Relaxed crystal structures

La2O2(CN2) (Cmce), relaxed in r2SCAN:
{"group": "Cmce", "cell": {"a": 12.334, "b": 5.802, "c": 5.791}, "sites": [["La", "8d", 0.3499, 0, 0], ["C", "4a", 0, 0, 0], ["O", "8e", 0.25, 0.2558, 0.25], ["N", "8f", 0, 0.1488, 0.1514]]}

Ba2MgO2Cl2 (I4/mmm), relaxed in r2SCAN:
{"group": "I4/mmm", "cell": {"a": 4.24, "c": 15.889}, "sites": [["Ba", "4e", 0, 0, 0.3907], ["Mg", "2a", 0, 0, 0], ["O", "4c", 0, 0.5, 0], ["Cl", "4e", 0, 0, 0.1772]]}

Ba2MgO2F2 (I4/mmm), relaxed in r2SCAN:
{"group": "I4/mmm", "cell": {"a": 4.09, "c": 13.548}, "sites": [["Ba", "4e", 0, 0, 0.3726], ["Mg", "2a", 0, 0, 0], ["O", "4c", 0, 0.5, 0], ["F", "4e", 0, 0, 0.1676]]}

Ba2MgO2F2 (I4/mmm), relaxed in r2SCAN:
{"group": "I4/mmm", "cell": {"a": 4.209, "c": 13.765}, "sites": [["Ba", "4e", 0, 0, 0.3676], ["Mg", "2a", 0, 0, 0], ["O", "4c", 0, 0.5, 0], ["F", "4d", 0, 0.5, 0.25]]}

Sr2MgO2F2 (I4/mmm), relaxed in r2SCAN:
{"group": "I4/mmm", "cell": {"a": 4.065, "c": 12.559}, "sites": [["Sr", "4e", 0, 0, 0.3672], ["Mg", "2a", 0, 0, 0], ["O", "4c", 0, 0.5, 0], ["F", "4d", 0, 0.5, 0.25]]}

Ra2MgO2F2 (I4/mmm), relaxed in r2SCAN:
{"group": "I4/mmm", "cell": {"a": 4.155, "c": 14.028}, "sites": [["Ra", "4e", 0, 0, 0.3718], ["Mg", "2a", 0, 0, 0], ["O", "4c", 0, 0.5, 0], ["F", "4e", 0, 0, 0.1618]]}

Ba2ZnO2Cl2 (Cmce), relaxed in r2SCAN:
{"group": "Cmce", "cell": {"a": 16.064, "b": 6.029, "c": 6.03}, "sites": [["Ba", "8d", 0.3902, 0, 0], ["Zn", "4a", 0, 0, 0], ["O", "8f", 0, 0.2189, 0.2189], ["Cl", "8d", 0.1818, 0, 0]]}

Ba2ZnO2F2 (Cmce), relaxed in r2SCAN:
{"group": "Cmce", "cell": {"a": 14.026, "b": 5.727, "c": 5.727}, "sites": [["Ba", "8d", 0.3725, 0, 0], ["Zn", "4a", 0, 0, 0], ["O", "8f", 0, 0.2428, 0.2428], ["F", "8d", 0.1777, 0, 0]]}

Ba2WO2N2 (Pnma), relaxed in r2SCAN:
{"group": "Pnma", "cell": {"a": 7.855, "b": 6.046, "c": 11.139}, "sites": [["Ba", "4c", 0.6639, 0.25, 0.4133], ["Ba", "4c", 0.9671, 0.25, 0.7141], ["W", "4c", 0.2255, 0.25, 0.4305], ["O", "4c", 0.9999, 0.25, 0.3831], ["O", "4c", 0.2556, 0.25, 0.5969], ["N", "8d", 0.3338, 0.0079, 0.3744]]}

Ba2WO2N2 (P21/c), relaxed in r2SCAN:
{"group": "P2_1/c", "cell": {"a": 6.298, "b": 7.886, "c": 12.094, "beta": 117.73}, "sites": [["Ba", "4e", 0.0161, 0.0048, 0.2953], ["Ba", "4e", 0.311, 0.166, 0.0773], ["W", "4e", 0.3422, 0.7213, 0.0805], ["O", "4e", 0.2604, 0.6844, 0.4243], ["O", "4e", 0.2729, 0.0073, 0.5645], ["N", "4e", 0.1583, 0.6755, 0.6393], ["N", "4e", 0.3424, 0.241, 0.8165]]}

Ba2WO2N2 (C2/m), relaxed in r2SCAN:
{"group": "C2/m", "cell": {"a": 12.713, "b": 6.05, "c": 7.651, "beta": 116.56}, "sites": [["Ba", "4i", 0.5201, 0, 0.2393], ["Ba", "4i", 0.8402, 0, 0.2314], ["W", "4i", 0.1806, 0, 0.2356], ["O", "4i", 0.3452, 0, 0.379], ["O", "4i", 0.0904, 0, 0.3729], ["N", "8j", 0.1444, 0.2395, 0.08]]}
